Relaxed structures: amorphous SiO2/HfO2 with an oxide layer of 75% Th and 25% Ta

Each slab has the added oxide between SiO2 below and HfO2 above. Learned potentials melted, quenched and relaxed it. DFT then relaxed only its middle, for up to 12 steps.

A slab (Hf24O113Si24Ta2Th6), relaxed in r2SCAN:
169
Lattice="10.5 0 0 0 10.5 0 0 0 30" pbc="T T F"
O 2.104 0.169 5.441
O 1.002 2.716 5.378
O 2.278 7.878 5.4
O 9.487 4.816 5.495
O 1.642 5.239 5.507
O 3.65 2.209 5.643
O 10.461 9.365 5.703
Si 0.465 4.179 5.92
Si 2.14 1.703 5.993
Si 1.547 9.244 5.982
O 7.857 9.764 6.049
O 6.905 5.936 6.144
O 4.192 6.049 6.085
Si 2.596 6.413 6.105
O 9.032 7.354 6.086
O 5.622 3.816 6.242
O 6.033 1.217 6.415
Si 8.516 5.862 6.356
Si 9.152 8.893 6.514
Si 4.952 2.414 6.591
Si 5.515 5.344 6.758
Si 6.982 0.121 7.117
O 0.287 3.91 7.511
O 2.01 1.713 7.629
O 1.738 9.137 7.585
O 2.138 6.531 7.66
O 8.753 5.523 7.921
O 6.092 9.52 7.947
O 8.085 0.843 8.101
O 4.447 2.524 8.142
O 9.304 9.105 8.15
O 5.449 5.414 8.394
O 3.814 0.083 8.509
Si 2.284 7.912 8.482
Si 9.769 4.477 8.611
Si 3.244 1.565 8.671
O 3.886 8.082 8.731
O 7.539 3.618 8.869
Si 4.805 9.402 8.918
Si 8.915 10.359 9.097
Si 6.697 4.846 9.243
O 10.029 3.2 9.635
O 10.188 0.621 9.705
O 1.503 7.899 9.866
O 2.941 2.11 10.113
O 7.925 9.895 10.268
O 7.046 5.847 10.416
O 5.299 9.71 10.408
O 9.643 5.396 10.544
Si 10.127 1.934 10.662
O 1.798 4.369 11.027
Si 6.616 10.369 11.083
O 6.49 1.472 11.333
Si 2.3 2.83 11.396
Si 1.58 8.039 11.488
O 0.929 1.993 11.623
Si 0.504 5.188 11.626
Si 8.145 5.372 11.582
O 8.981 1.757 11.772
O 7.585 3.889 11.933
O 0.901 6.671 12.031
O 3.145 7.955 11.979
O 0.877 9.328 12.086
Si 7.536 2.295 12.34
O 6.743 9.644 12.491
O 3.319 2.659 12.611
O 10.368 4.37 12.825
O 8.178 6.413 12.754
Si 3.537 7.741 13.536
Si 5.894 9.586 13.84
O 7.326 1.978 13.879
O 5.072 8.181 13.854
O 4.809 0.303 14.045
O 3.388 6.206 13.992
Th 0.482 9.899 14.248
Ta 3.705 1.893 14.434
O 1.909 1.46 14.512
O 9.972 8.047 14.53
O 2.61 8.732 14.456
Th 10.325 3.311 14.8
O 4.212 3.685 14.866
O 7.07 9.407 14.926
O 9.646 1.086 14.962
Th 8.158 7.1 14.996
O 8.574 4.755 15.098
O 1.579 4.668 15.647
Ta 3.316 5.187 15.634
Th 7.764 0.751 16.176
O 3.896 1.456 16.317
O 6.503 6.031 16.518
O 3.768 6.927 16.581
Th 3.306 9.406 16.574
O 1.157 9.823 16.618
O 6.82 2.801 16.757
O 9.688 3.14 16.895
O 8.937 9.451 16.926
Hf 7.871 4.524 16.98
O 5.42 9.725 16.973
O 9.222 6.353 17.079
O 4 4.554 17.385
Hf 5.077 6.292 18.076
Th 4.993 2.575 18.153
Hf 10.309 9.855 18.223
O 9.095 1.093 18.406
O 6.591 0.831 18.646
O 1.076 1.093 18.732
O 1.058 4.479 18.721
O 6.278 4.62 18.689
Hf 10.3 6.12 18.674
O 0.808 7.942 18.727
O 8.896 4.433 18.816
O 6.38 7.801 18.805
O 3.721 8.475 18.808
Hf 10.264 2.744 18.892
Hf 5.437 9.647 18.95
O 3.925 0.521 19.091
O 3.613 6.077 19.707
O 3.554 2.922 19.901
O 8.959 9.535 19.93
O 9.081 6.533 20.145
Hf 2.302 7.85 20.141
Hf 7.91 0.915 20.185
Hf 2.387 1.125 20.229
Hf 2.42 4.531 20.239
Hf 7.523 4.379 20.317
Hf 7.714 7.889 20.335
O 8.984 2.613 20.462
O 6.455 2.675 20.674
O 1.157 2.763 20.742
O 1.218 6.21 20.75
O 1.641 9.715 20.692
O 6.568 6.157 20.845
O 6.471 9.718 20.755
O 2.433 0.959 22.392
O 7.68 0.955 22.38
O 2.436 4.456 22.399
O 7.683 4.462 22.383
O 2.433 7.951 22.392
O 7.681 7.953 22.387
O 5.153 0.947 22.581
O 10.409 0.957 22.582
O 5.159 4.45 22.589
O 10.41 4.454 22.586
O 5.157 7.948 22.587
O 10.408 7.955 22.58
Hf 1.027 2.705 22.881
Hf 6.27 2.699 22.864
Hf 1.027 6.205 22.877
Hf 6.276 6.2 22.875
Hf 1.024 9.704 22.872
Hf 6.271 9.7 22.869
Hf 3.689 0.946 23.977
Hf 8.936 0.954 23.966
Hf 3.692 4.447 23.982
Hf 8.937 4.454 23.969
Hf 3.689 7.946 23.978
Hf 8.939 7.954 23.969
O 7.645 2.706 24.332
O 7.646 6.205 24.348
O 2.397 9.703 24.343
O 7.645 9.71 24.338
O 2.397 2.699 24.356
O 4.841 2.694 24.399
O 10.085 2.703 24.402
O 2.397 6.206 24.354
O 4.841 6.196 24.405
O 10.086 6.206 24.395
O 4.84 9.696 24.402
O 10.086 9.704 24.395

A slab (Hf24O113Si24Ta2Th6), relaxed in r2SCAN:
169
Lattice="10.5 0 0 0 10.5 0 0 0 30" pbc="T T F"
O 3.56 4.599 5.34
O 1.228 3.155 5.543
O 6.222 5.467 5.594
O 5.62 2.829 5.666
O 1.014 5.761 5.693
O 0.452 0.403 5.938
Si 5.069 4.354 5.987
Si 2.032 4.522 5.992
O 8.871 6.285 6.008
O 6.392 0.08 6.051
O 6.923 8.059 6.115
O 0.21 8.219 6.198
Si 7.275 6.494 6.349
Si 0.953 1.858 6.504
Si 10.4 6.647 6.494
Si 6.131 1.59 6.618
Si 7.186 9.444 6.93
Si 10.399 9.663 6.87
O 8.786 9.761 7.041
O 2.431 1.623 7.113
O 7.603 1.926 7.177
O 10.278 2.245 7.558
O 4.848 4.446 7.593
O 2.263 4.556 7.604
O 5.017 1.381 7.772
O 8.531 4.134 7.933
O 7.056 6.276 7.941
Si 8.781 2.547 8.065
O 0.083 6.417 8.104
Si 3.51 1.493 8.306
O 0.661 9.747 8.316
O 6.623 9.384 8.465
Si 3.548 4.322 8.563
Si 7.683 5.137 8.872
O 3.064 0.186 9.115
O 3.448 2.837 9.21
O 8.779 2.292 9.637
Si 1.481 10.329 9.582
Si 10.258 6.34 9.697
O 8.755 5.841 9.867
O 6.701 4.481 10.005
O 3.593 5.035 10.017
Si 7.056 9.835 9.957
O 8.626 10.281 9.978
O 0.487 0.944 10.262
O 10.344 7.81 10.339
O 6.034 0.463 10.454
Si 9.369 1.091 10.54
O 0.726 5.412 10.655
O 1.85 9.315 10.79
O 7.049 8.521 10.863
Si 3.578 4.082 11.399
Si 0.714 8.424 11.546
O 3.071 2.591 11.643
Si 6.394 4.923 11.564
O 5.833 6.419 11.574
Th 4.457 0.799 11.992
O 8.899 1.476 12.035
O 5.107 4 12.01
Si 6.21 7.91 12.084
Si 1.248 5.656 12.192
O 4.873 8.832 12.326
O 2.736 5.035 12.434
O 1.438 7.26 12.399
O 10.276 9.287 12.483
O 7.499 4.676 12.741
O 6.331 1.127 13.203
Si 7.942 1.248 13.328
O 0.31 5.022 13.326
O 7.11 7.842 13.402
O 3.262 0.008 13.617
O 8.399 10.295 13.944
Si 9.982 9.831 13.986
O 0.447 0.538 14.288
O 4.364 6.732 14.349
Hf 4.047 8.654 14.279
O 8.127 2.354 14.464
Ta 7.851 4.397 14.634
O 4.165 2.29 14.917
Th 3.965 4.612 14.877
Si 0.562 4.651 14.942
O 1.728 3.527 15.099
O 9.858 8.603 15.056
O 5.584 9.475 15.174
O 6.257 3.824 15.401
O 9.602 4.174 15.424
Th 2.219 1.064 15.521
O 7.733 6.053 15.506
Th 7.495 8.328 15.478
O 2.491 8.888 15.498
O 1.061 5.981 15.71
Th 5.955 1.321 15.939
Th 0.968 8.021 16.738
O 7.621 10.334 16.707
O 4.08 0.495 16.852
O 4.039 5.216 16.862
O 0.818 10.466 16.997
O 6.114 1.318 18.419
O 1.922 6.75 18.447
O 9.662 9.129 18.439
O 6.111 3.977 18.523
O 9.475 6.492 18.526
O 9.46 3.977 18.599
O 6.093 6.494 18.613
O 2.399 9.27 18.572
O 5.888 9.287 18.565
O 9.522 1.137 18.703
O 2.291 1.3 18.688
O 2.422 4.169 18.72
Hf 4.4 5.107 18.778
Hf 4.165 10.434 18.829
Hf 7.741 10.407 18.75
Ta 0.687 0.02 18.937
Hf 0.657 5.131 19.022
Hf 7.759 5.169 18.99
Hf 6.021 2.55 20.076
Hf 9.443 2.573 20.145
Hf 2.478 2.675 20.142
Hf 2.439 7.841 20.111
Hf 9.477 7.825 20.09
Hf 5.928 7.875 20.065
O 7.753 8.925 20.188
O 4.3 3.662 20.282
O 4.164 8.943 20.327
O 7.722 3.728 20.433
O 4.11 6.43 20.402
O 0.7 9.044 20.35
O 4.269 1.169 20.474
O 7.683 1.166 20.518
O 0.673 3.702 20.47
O 0.685 1.188 20.587
O 0.669 6.425 20.61
O 7.784 6.418 20.58
O 2.45 2.315 22.232
O 5.953 2.319 22.229
O 9.444 2.322 22.233
O 2.466 7.565 22.225
O 5.96 7.568 22.225
O 9.452 7.569 22.231
O 2.458 5.037 22.424
O 5.958 5.04 22.427
O 9.458 5.043 22.434
O 2.455 10.289 22.421
O 5.959 10.293 22.42
O 9.457 10.292 22.423
Hf 0.706 0.905 22.714
Hf 4.207 0.907 22.709
Hf 7.706 0.911 22.712
Hf 0.711 6.153 22.714
Hf 4.21 6.156 22.711
Hf 7.707 6.159 22.717
Hf 2.456 3.569 23.817
Hf 5.955 3.569 23.817
Hf 9.454 3.57 23.821
Hf 2.461 8.818 23.81
Hf 5.959 8.821 23.809
Hf 9.458 8.822 23.814
O 0.7 2.273 24.187
O 4.205 2.276 24.184
O 7.699 2.277 24.19
O 0.71 4.715 24.247
O 4.204 4.719 24.242
O 7.705 4.72 24.246
O 0.715 7.524 24.181
O 4.214 7.526 24.182
O 7.704 7.528 24.189
O 0.708 9.964 24.24
O 4.208 9.968 24.234
O 7.71 9.971 24.237

A slab (Hf24O113Si24Ta2Th6), relaxed in r2SCAN:
169
Lattice="10.5 0 0 0 10.5 0 0 0 30" pbc="T T F"
O 8.038 7.598 5.354
O 1.297 8.131 5.44
O 9.515 9.741 5.377
O 1.598 0.231 5.604
O 1.614 5.299 5.557
O 8.597 4.931 5.74
O 6.602 9.758 5.833
O 2.584 2.646 5.854
Si 0.568 9.525 5.937
Si 8.099 9.102 5.984
O 4.185 0.449 6.315
Si 8.619 6.443 6.318
Si 1.216 6.733 6.28
Si 2.69 1.112 6.436
O 0.085 3.268 6.352
Si 1.607 3.85 6.362
O 10.165 6.702 6.72
Si 9.147 3.828 6.815
O 7.977 2.748 6.981
Si 5.559 10.349 6.973
O 2.138 6.81 7.615
O 8.351 9.051 7.596
O 0.426 9.484 7.563
O 6.371 1.012 7.72
O 7.773 6.522 7.691
O 2.039 4.202 7.88
O 2.243 1.185 8.006
O 9.152 0.88 8.181
Si 7.746 1.691 8.177
O 5.19 9.317 8.205
O 9.245 4.48 8.323
Si 9.56 9.828 8.351
Si 2.451 5.575 8.628
Si 8.066 5.465 8.871
O 4.051 5.562 8.873
O 6.657 4.666 8.95
O 6.051 7.125 9.315
Si 2.747 0.665 9.476
Si 5.481 5.647 9.547
Si 5.5 8.611 9.596
O 2.259 9.538 9.696
O 7.494 2.047 9.8
O 4.213 0.839 9.92
O 9.931 9.724 9.924
O 1.587 5.734 10.012
O 8.537 6.249 10.191
O 1.525 1.232 10.432
O 6.654 9.33 10.471
O 4.306 8.252 10.63
Si 0.216 0.393 10.808
O 9.733 1.649 10.995
Si 2.91 8.923 11.016
O 5.328 5.41 11.129
Si 8.166 1.715 11.23
Si 1.308 6.332 11.474
Si 8.684 6.7 11.716
O 1.959 7.771 11.668
O 10.262 6.433 12.029
Si 7.195 9.361 11.971
O 7.773 0.371 12.125
O 8.449 8.277 12.115
O 3.106 9.961 12.238
O 0.299 10.145 12.263
O 8.097 2.845 12.414
O 1.984 5.349 12.621
Si 5.986 5.403 12.578
O 7.569 5.865 12.571
O 5.752 3.921 13.146
O 6.228 9.004 13.221
O 10.136 4.135 13.58
O 5.128 6.345 13.596
Si 3.297 10.456 13.717
Si 8.959 3.007 13.763
O 4.462 1.046 13.918
Ta 1.261 4.785 14.239
Th 10.241 9.936 14.242
O 1.923 0.543 14.409
O 9.79 1.74 14.44
O 3.659 9.127 14.65
Hf 5.41 7.922 14.662
Th 5.027 2.901 14.809
O 2.523 3.495 14.786
O 7.897 3.547 14.89
O 1.251 6.341 15.275
O 8.306 10.137 15.456
O 7.037 7.192 15.606
Th 1.393 1.976 16.273
O 0.278 4.116 16.262
O 6.541 1.749 16.441
O 5.658 9.479 16.404
O 0.752 10.043 16.414
O 4.183 7.238 16.511
O 9.835 7.781 16.633
O 3.538 1.38 16.779
O 4.732 4.119 16.803
Ta 7.136 10.435 16.824
Th 8.463 3.373 16.994
Th 3.262 9.384 16.973
Hf 0.431 6.083 17.125
Hf 7.896 7.208 17.271
O 9.8 1.632 17.487
O 8.922 5.507 17.52
Hf 4.16 5.738 17.82
O 1.776 8.125 18.017
O 8.138 9.115 18.064
Hf 10.452 9.128 18.143
O 2.134 5.641 18.163
Th 4.941 2.176 18.456
O 6.252 6.631 18.468
O 1.61 2.854 18.639
O 6.747 0.618 18.69
O 6.851 3.495 18.659
O 1.381 0.158 18.807
O 4.04 10.047 19.027
O 10.385 7.23 19.138
Hf 0.057 1.716 19.388
O 4.148 4.22 19.412
O 9.36 3.295 19.71
O 3.89 6.956 19.711
O 9.496 10.472 19.818
Hf 1.765 7.008 19.928
Hf 2.55 3.529 20.34
Hf 5.742 6.994 20.326
Hf 7.608 10.413 20.327
Hf 2.693 0.065 20.369
O 3.783 1.832 20.381
Hf 7.614 3.593 20.47
O 6.569 8.755 20.838
O 6.905 1.768 20.932
O 1.534 5.229 20.892
O 6.611 5.302 20.943
O 1.694 8.8 20.88
O 1.326 1.76 20.981
O 2.726 0.022 22.574
O 7.976 0.022 22.578
O 2.723 3.522 22.576
O 7.976 3.521 22.58
O 2.726 7.022 22.573
O 7.978 7.02 22.578
O 0.197 0.022 22.766
O 5.448 0.022 22.77
O 0.196 3.522 22.771
O 5.446 3.52 22.77
O 0.197 7.022 22.77
O 5.45 7.021 22.769
Hf 1.312 1.773 23.057
Hf 6.563 1.772 23.062
Hf 1.311 5.273 23.057
Hf 6.562 5.27 23.061
Hf 1.313 8.772 23.055
Hf 6.564 8.771 23.06
Hf 3.976 0.02 24.16
Hf 9.229 0.02 24.161
Hf 3.975 3.519 24.161
Hf 9.226 3.521 24.164
Hf 3.976 7.02 24.157
Hf 9.227 7.021 24.163
O 2.68 1.773 24.532
O 7.932 1.773 24.537
O 2.679 5.276 24.531
O 7.93 5.273 24.536
O 2.681 8.775 24.53
O 7.932 8.774 24.535
O 5.123 1.771 24.587
O 10.374 1.77 24.584
O 5.121 5.269 24.582
O 10.373 5.272 24.585
O 5.123 8.77 24.583
O 10.374 8.772 24.583

A slab (Hf24O113Si24Ta2Th6), relaxed in r2SCAN:
169
Lattice="10.5 0 0 0 10.5 0 0 0 30" pbc="T T F"
O 6.117 7.909 5.42
O 3.55 8.438 5.359
O 8.722 7.001 5.591
O 0.806 8.001 5.553
O 2.307 5.9 5.8
O 5.354 0.035 6.018
Si 2.321 7.546 5.981
Si 4.986 8.916 6.045
O 6.654 5.325 6.061
Si 7.18 6.887 6.151
O 6.625 2.439 6.423
Si 10.06 7.42 6.457
Si 6.469 0.862 6.943
O 7.717 10.283 6.887
O 0.992 3.598 6.994
Si 6.401 3.985 7.004
Si 1.484 5.181 7.048
O 0.138 6.085 7.218
O 9.618 8.591 7.509
O 4.889 4.062 7.573
O 7.299 7.582 7.637
O 2.421 7.739 7.596
O 4.834 8.659 7.652
Si 8.091 9.01 7.874
O 7.447 4.266 8.203
Si 1.266 2.675 8.329
O 2.571 5.163 8.274
O 0.709 1.144 8.441
Si 3.432 8.661 8.446
O 2.777 10.134 8.438
O 2.889 2.609 8.52
O 6.251 1.048 8.568
Si 3.678 4.028 8.64
Si 1.383 10.413 9.269
O 7.999 9.175 9.482
O 0.023 9.589 9.518
O 8.575 1.073 9.747
O 0.906 3.52 9.685
Si 7.554 4.127 9.81
Si 6.984 1.365 9.973
O 3.589 8.328 10.028
O 9.002 3.513 10.053
O 4.346 4.362 10.06
Si 9.137 10.101 10.2
O 6.612 2.912 10.313
O 7.521 5.471 10.741
O 1.925 10.266 10.829
Si 10.339 3.733 10.854
O 6.508 0.499 11.253
Si 3.127 9.232 11.306
O 3.556 2.422 11.586
Si 3.967 4.007 11.604
O 10.065 5.238 11.555
O 9.377 10.195 11.772
O 2.651 4.911 11.905
O 4.16 10.281 11.939
Si 8.495 5.713 12.035
O 0.188 2.895 12.18
O 8.833 7.282 12.373
O 2.82 8.16 12.49
Si 3.68 1.198 12.63
O 5.12 4.244 12.701
Si 6.56 0.756 12.858
Th 0.029 0.871 13.245
O 7.668 1.865 13.223
O 2.271 0.965 13.351
O 5.136 1.487 13.42
O 8.015 4.911 13.353
Th 1.242 5.201 13.448
O 6.659 9.883 13.72
Si 9.238 7.766 13.876
Si 3.185 8.06 14.088
O 10.065 9.123 14.143
Th 6.402 3.525 14.38
O 2.097 3.522 14.469
O 2.656 6.588 14.552
O 10.105 6.568 14.627
O 4.746 8.004 14.649
O 7.854 7.686 14.751
O 2.413 9.197 14.888
O 9.923 1.233 15.432
Ta 6.363 8.99 15.39
O 4.331 4.54 15.661
Si 3.057 3.49 15.768
O 7.214 1.95 15.874
O 3.785 2.079 15.967
O 7.944 9.828 16.27
Th 0.759 9.228 16.352
O 5.292 10.136 16.358
Th 8.474 6.306 16.567
Ta 8.554 1.026 16.734
O 7.156 4.483 16.673
Th 3.98 6.539 16.803
O 6.364 7.454 16.803
O 2.06 3.997 16.96
O 2.016 7.482 17.148
O 2.288 0.13 17.383
Hf 4.176 0.859 17.461
O 10.026 7.543 17.54
O 10.104 0.174 17.847
O 8.112 2.179 18.409
O 5.275 2.435 18.386
O 4.389 8.236 18.458
Hf 6.599 3.865 18.647
O 5.306 5.603 18.625
O 2.753 2.127 18.814
O 2.738 5.671 18.816
O 7.812 5.922 18.755
Hf 1.615 3.877 18.911
O 7.552 9.02 18.859
Hf 1.182 7.136 19.011
Hf 6.299 7.534 19.067
Hf 1.23 0.615 19.158
O 0.108 5.25 19.226
O 1.706 9.082 19.285
O 0.232 2.494 19.45
O 4.583 0.241 19.53
Hf 3.582 9.022 20.22
Hf 8.932 1.921 20.275
Hf 4.092 2.125 20.327
O 10.106 7.551 20.294
Hf 8.828 9.189 20.333
O 10.156 0.222 20.449
Hf 4.053 5.609 20.397
Hf 9.003 5.818 20.357
O 5.225 3.859 20.481
O 8.021 3.862 20.529
O 2.603 3.875 20.738
O 5.019 7.417 20.684
O 7.666 0.423 20.833
O 2.504 0.467 20.846
O 2.451 7.206 20.783
O 7.641 7.349 20.84
O 3.637 2.121 22.444
O 8.887 2.118 22.443
O 3.638 5.61 22.443
O 8.887 5.615 22.442
O 3.641 9.111 22.438
O 8.893 9.113 22.442
O 1.108 2.114 22.633
O 6.358 2.115 22.637
O 1.109 5.613 22.634
O 6.359 5.613 22.639
O 1.113 9.114 22.641
O 6.364 9.112 22.631
Hf 2.224 0.365 22.923
Hf 7.476 0.365 22.919
Hf 2.228 3.864 22.925
Hf 7.477 3.864 22.925
Hf 2.228 7.362 22.921
Hf 7.479 7.363 22.924
Hf 4.89 2.114 24.029
Hf 10.139 2.114 24.027
Hf 4.89 5.612 24.03
Hf 10.141 5.613 24.028
Hf 4.893 9.111 24.022
Hf 10.14 9.113 24.03
O 3.593 0.366 24.394
O 6.035 0.361 24.444
O 8.841 0.367 24.395
O 3.594 3.871 24.403
O 8.845 3.871 24.4
O 3.597 7.364 24.393
O 8.847 7.365 24.4
O 0.784 0.365 24.452
O 0.788 3.861 24.451
O 6.038 3.86 24.454
O 0.789 7.361 24.45
O 6.039 7.365 24.451

A slab (Hf24O113Si24Ta2Th6), relaxed in r2SCAN:
169
Lattice="10.5 0 0 0 10.5 0 0 0 30" pbc="T T F"
O 10.174 3.996 5.449
O 0.719 6.55 5.517
O 10.313 9.225 5.61
O 9.475 1.37 5.84
O 7.575 3.194 5.751
O 2.319 4.42 5.827
O 6.128 1.006 5.927
O 4.923 3.544 6.102
Si 0.816 5 6.081
Si 9.132 2.937 6.157
Si 0.765 8.012 6.221
O 2.261 8.677 6.281
Si 6.217 2.586 6.428
O 4.152 6.164 6.37
Si 10.264 0.127 6.494
O 5.412 8.695 6.504
Si 3.755 4.588 6.6
O 3.888 0.28 6.68
O 1.303 0.606 6.71
Si 5.433 10.312 6.821
Si 2.505 10.096 7.083
Si 4.936 7.294 7.246
O 0.504 5.069 7.679
O 6.242 6.45 7.693
O 9.269 3.171 7.762
O 0.287 7.834 7.765
O 9.679 10.195 7.957
O 6.409 2.52 8.053
O 8.171 8.088 8.115
O 3.454 4.271 8.164
O 6.099 10.469 8.304
Si 9.75 4.507 8.547
Si 9.619 8.668 8.515
O 4.032 7.667 8.55
O 8.523 5.543 8.673
Si 7.463 6.754 8.686
O 2.544 9.824 8.675
Si 6.594 1.3 9.115
O 1.761 2.484 9.447
O 8.196 1.298 9.541
Si 2.796 3.742 9.576
Si 3.155 8.573 9.591
O 9.846 3.942 10.033
O 9.534 8.673 10.112
Th 10.305 1.565 10.236
O 7.346 7.082 10.296
O 2.03 4.908 10.385
O 2.15 7.63 10.429
O 4.111 3.465 10.534
O 5.924 1.389 10.586
O 4.057 9.351 10.684
O 6.971 9.534 10.757
Si 8.098 8.389 10.935
O 10.365 5.995 11.536
Si 6.559 0.329 11.649
Si 9.735 4.484 11.613
Ta 1.737 6.259 11.812
O 10.262 0.208 11.918
Si 4.195 3.793 12.106
O 10.469 3.119 12.152
O 8.296 4.627 12.231
O 3.783 5.463 12.306
Si 4.142 9.442 12.292
O 8.61 8.595 12.455
O 7.828 0.677 12.597
O 5.325 0.016 12.656
O 5.598 3.473 12.879
O 4.47 8.017 12.923
Si 9.097 10.127 12.893
O 3.214 2.832 12.982
O 2.817 10.035 12.971
O 6.113 6.179 13.242
O 1.881 7.459 13.219
Si 4.582 6.493 13.426
O 1.247 5.128 13.523
Hf 7.298 4.817 13.959
Th 1.136 3.07 14.237
O 9.494 10.074 14.418
Hf 4.829 2.305 14.525
Si 2.69 10.264 14.573
O 1.459 0.821 14.713
O 8.715 3.392 14.751
O 3.942 6.142 14.863
O 4.104 0.331 15.12
O 6.051 3.858 15.354
O 7.734 6.113 15.447
Th 1.691 6.543 15.396
O 3.314 2.846 15.532
O 2.099 9.042 15.478
O 6.428 1.381 15.596
O 10.312 7.741 15.735
Hf 0.229 9.956 15.968
Ta 7.921 2.437 16.137
O 7.117 9.079 16.138
O 1.204 4.097 16.194
O 9.361 1.343 16.434
Hf 8.397 7.736 16.514
O 4.732 7.888 16.769
Th 5.664 5.328 17.133
Th 5.511 10.211 17.105
O 1.103 0.981 17.388
Hf 2.326 2.657 17.353
O 7.49 3.522 17.618
O 9.626 9.416 17.55
O 3.973 4.224 17.895
O 2.291 7.036 17.892
O 7.428 6.791 18.03
Si 3.679 7.905 17.971
O 4.041 1.683 18.061
O 3.334 9.47 18.264
O 7.613 0.66 18.354
Hf 9.761 0.757 18.583
O 9.746 2.847 18.979
O 4.448 6.92 19.085
O 1.97 3.092 19.279
O 5.83 9.284 19.331
O 6.093 4.601 19.492
Hf 4.301 3.075 19.655
Hf 7.689 3.258 19.74
O 0.592 0.056 19.852
O 0.787 5.541 19.939
Hf 2.499 6.473 20.048
Hf 2.478 10.288 19.998
O 6.03 1.983 20.104
Th 6.65 7.11 20.055
Hf 6.997 0.109 20.221
Hf 0.417 3.717 20.348
O 8.609 1.382 20.616
O 8.756 4.702 20.63
O 2.932 8.418 20.65
O 8.124 8.652 20.579
O 3.437 1.408 20.668
O 3.498 4.886 20.656
O 2.034 3.232 22.252
O 7.285 3.234 22.257
O 2.026 6.718 22.255
O 7.276 6.718 22.257
O 2.033 10.222 22.254
O 7.285 10.221 22.255
O 4.559 3.227 22.45
O 9.808 3.223 22.447
O 9.809 10.218 22.443
O 4.551 6.726 22.456
O 9.802 6.72 22.451
O 4.555 10.223 22.451
Hf 3.444 1.476 22.738
Hf 8.695 1.47 22.737
Hf 3.438 4.974 22.742
Hf 8.685 4.97 22.743
Hf 3.438 8.473 22.742
Hf 8.69 8.469 22.739
Hf 0.776 3.223 23.835
Hf 6.027 3.226 23.839
Hf 0.771 6.718 23.839
Hf 6.022 6.723 23.843
Hf 0.775 10.218 23.835
Hf 6.025 10.223 23.837
O 2.066 1.475 24.203
O 7.318 1.475 24.204
O 2.062 4.972 24.213
O 7.312 4.974 24.218
O 2.063 8.471 24.21
O 7.315 8.471 24.208
O 4.878 1.474 24.265
O 10.128 1.468 24.262
O 4.871 4.974 24.271
O 10.121 4.97 24.269
O 4.874 8.478 24.272
O 10.124 8.471 24.267
